Relaxed crystal structures

Y2Ir12Si7 (P-3), relaxed in r2SCAN:
{"group": "P-3", "cell": {"a": 9.683, "c": 3.872}, "sites": [["Y", "2d", "1/3", "2/3", 0.2486], ["Ir", "6g", 0.0624, 0.4432, 0.7487], ["Ir", "6g", 0.1168, 0.2618, 0.2454], ["Si", "1a", 0, 0, 0], ["Si", "6g", 0.1144, 0.7096, 0.7479]]}

YIr2 (Fd-3m), relaxed in r2SCAN:
{"group": "Fd-3m", "origin": 2, "cell": {"a": 7.539}, "sites": [["Y", "8a", 0.125, 0.125, 0.125], ["Ir", "16d", 0.5, 0.5, 0.5]]}
